Relaxed structures from a DFT study of the etch step (*O)Si(OH)3 + H2O(g) → *OH + Si(OH)4(g) (H2O breaking the last Si-O back bond, with a neighbouring group of the surface as the proton's relay; once the site has reacted with 2 H2O) on α-cristobalite SiO2(101) with 4.9 single silanols per nm²

They can include metastable forms, forms that only their symmetry keeps from distorting, and reference structures, such as a clean host or a free molecule. Many lattices were held, and may come from another functional. Learned potentials proposed many of the starting structures, and made any amorphous part.

A slab (18 H, 63 O and 31 Si atoms), relaxed in r2SCAN+rVV10 with the first 40 atoms held:
112
Lattice="12.8567 0 0 -2.0524 12.6918 0 0 0 25" pbc="T T F"
H 7.08 2.814 6
H 3.353 5.987 6
H -0.375 9.16 6
H 8.755 12.333 6
H 1.73 0.184 6.474
H 10.859 3.357 6.474
H 7.132 6.53 6.474
H 3.405 9.703 6.474
O 5.86 1.102 7.332
O 2.133 4.275 7.332
O 11.262 7.448 7.332
O 7.535 10.621 7.332
Si 6.589 2.542 7.355
Si 2.862 5.715 7.355
Si -0.866 8.888 7.355
Si 8.264 12.061 7.355
Si 2.254 0.294 7.843
O 9.266 0.518 7.774
Si 11.383 3.467 7.843
O 5.539 3.691 7.774
Si 7.656 6.64 7.843
O 1.812 6.864 7.774
Si 3.929 9.813 7.843
O 10.942 10.037 7.774
O 0 2.816 7.898
O 9.129 5.989 7.898
O 5.402 9.162 7.898
O 1.675 12.335 7.898
Si 5.232 0.017 8.345
O 2.383 1.84 8.29
Si 1.505 3.19 8.345
O 11.512 5.013 8.29
Si 10.634 6.363 8.345
O 7.785 8.186 8.29
Si 6.907 9.536 8.345
O 4.058 11.358 8.29
O 7.806 2.577 8.414
O 4.078 5.75 8.414
O 0.351 8.923 8.414
O 9.48 12.096 8.414
Si 9.111 1.723 8.847
O 10.409 2.681 8.863
Si 5.379 4.892 8.851
O 6.679 5.849 8.865
Si 1.65 8.065 8.853
O 2.953 9.021 8.868
Si 10.775 11.237 8.85
O -0.773 12.188 8.868
O 5.252 0.62 9.847
O 1.527 3.837 9.822
O 10.682 7.027 9.811
O 6.904 10.148 9.84
O 5.198 4.294 10.342
O 10.527 10.666 10.339
O 8.961 1.163 10.353
O 1.447 7.49 10.35
O 0.083 2.171 11.248
O 9.104 5.444 11.177
Si 9.966 6.814 11.232
Si 4.528 0.431 11.274
Si 0.849 3.599 11.261
O 5.41 8.551 11.308
Si 6.232 9.946 11.301
O 1.668 11.716 11.279
O 3.541 1.689 11.515
O 8.986 8.049 11.546
O -0.184 4.8 11.578
O 5.241 11.175 11.675
Si 9.441 1.478 11.87
Si 5.664 4.531 11.876
Si 1.904 7.691 11.892
Si 11.023 10.863 11.866
O -0.377 10.19 12.035
H 5.74 11.955 12
O 9.594 3.063 12.141
O 7.141 3.92 12.146
O 3.367 7.068 12.143
O 10.866 0.808 12.201
O 5.767 6.101 12.216
O -1.676 12.428 12.238
Si 8.679 4.38 12.325
O 2.003 9.259 12.283
Si 12.436 1.131 12.395
O 2.005 3.647 12.397
O 11.102 6.771 12.384
Si 4.91 7.462 12.408
O 7.412 9.96 12.408
Si 1.144 10.623 12.351
O 5.583 0.467 12.524
Si 3.327 2.768 12.71
Si -0.429 5.913 12.731
Si 8.733 9.105 12.75
H 3.941 12.287 12.653
O 8.341 0.777 12.846
H 7.434 1.126 12.805
O 4.612 3.744 12.824
O 0.837 6.914 12.832
O 9.99 10.12 12.861
O 8.921 5.055 13.791
O 1.313 11.34 13.808
O -0.138 1.795 13.855
O 5.077 8.037 13.911
H 0.786 1.769 14.149
O 2.982 1.997 14.106
H 9.831 5.008 14.123
O -0.789 5.186 14.145
O 8.428 8.321 14.141
H 8.706 7.399 14.211
H 5.974 8.214 14.223
H 3.457 1.175 14.276
H -0.379 4.333 14.33
H 1.248 10.778 14.585

A slab (18 H, 63 O and 31 Si atoms), relaxed in r2SCAN+rVV10 with the first 40 atoms held:
112
Lattice="12.8567 0 0 -2.0524 12.6918 0 0 0 25" pbc="T T F"
H 7.08 2.814 6
H 3.353 5.987 6
H -0.375 9.16 6
H 8.755 12.333 6
H 1.73 0.184 6.474
H 10.859 3.357 6.474
H 7.132 6.53 6.474
H 3.405 9.703 6.474
O 5.86 1.102 7.332
O 2.133 4.275 7.332
O 11.262 7.448 7.332
O 7.535 10.621 7.332
Si 6.589 2.542 7.355
Si 2.862 5.715 7.355
Si -0.866 8.888 7.355
Si 8.264 12.061 7.355
Si 2.254 0.295 7.843
O 9.267 0.518 7.774
Si 11.383 3.467 7.843
O 5.539 3.691 7.774
Si 7.656 6.64 7.843
O 1.812 6.864 7.774
Si 3.929 9.813 7.843
O 10.941 10.037 7.774
O 0 2.816 7.898
O 9.129 5.989 7.898
O 5.402 9.162 7.898
O 1.675 12.335 7.898
Si 5.232 0.017 8.345
O 2.383 1.84 8.29
Si 1.505 3.19 8.345
O 11.512 5.013 8.29
Si 10.634 6.363 8.345
O 7.785 8.186 8.29
Si 6.907 9.536 8.345
O 4.058 11.358 8.29
O 7.806 2.577 8.414
O 4.078 5.75 8.414
O 0.351 8.923 8.414
O 9.481 12.096 8.414
Si 9.108 1.721 8.847
Si 10.776 11.238 8.848
O 10.408 2.677 8.863
Si 5.379 4.892 8.854
O 6.681 5.846 8.864
Si 1.651 8.067 8.854
O 2.955 9.018 8.867
O -0.773 12.188 8.867
O 5.262 0.621 9.845
O 1.529 3.843 9.819
O 10.665 7.032 9.812
O 6.918 10.156 9.831
O 5.193 4.302 10.348
O 10.531 10.665 10.337
O 8.944 1.156 10.355
O 1.445 7.508 10.358
O 0.086 2.175 11.239
O 9.102 5.458 11.198
Si 9.96 6.83 11.242
Si 4.564 0.412 11.284
Si 0.861 3.599 11.26
O 5.57 8.393 11.259
Si 6.213 9.887 11.258
O 1.703 11.695 11.306
O 5.083 11.021 11.436
O 3.487 1.614 11.503
O -0.172 4.797 11.584
O 8.981 8.066 11.57
Si 9.457 1.472 11.85
Si 5.666 4.465 11.889
Si 1.919 7.698 11.896
Si 11.024 10.869 11.862
O -0.382 10.186 12.046
O 9.629 3.059 12.109
O 7.159 3.879 12.115
O 3.393 7.089 12.113
O 10.882 0.804 12.204
O -1.658 12.433 12.23
Si 8.687 4.358 12.315
O 5.744 6.011 12.328
O 2 9.256 12.326
H 4.663 11.188 12.285
Si 12.453 1.135 12.387
O 2.022 3.626 12.39
O 11.114 6.784 12.379
Si 4.949 7.414 12.396
O 7.362 10 12.403
Si 1.141 10.623 12.372
O 5.598 0.451 12.527
H 6.537 0.699 12.45
Si 3.317 2.697 12.696
Si -0.42 5.919 12.727
Si 8.694 9.149 12.741
O 8.305 0.83 12.817
O 4.631 3.633 12.814
O 0.86 6.903 12.834
O 9.959 10.158 12.853
H 8.554 0.624 13.721
O 8.922 4.993 13.8
O 1.267 11.352 13.83
O -0.127 1.794 13.851
O 5.1 8.096 13.86
H 0.802 1.777 14.136
O 2.942 1.937 14.093
H 9.842 4.982 14.107
O -0.791 5.197 14.143
O 8.37 8.39 14.146
H 3.366 1.081 14.24
H 6.002 8.227 14.182
H -0.377 4.345 14.326
H 8.715 7.498 14.264
H 1.113 10.807 14.606
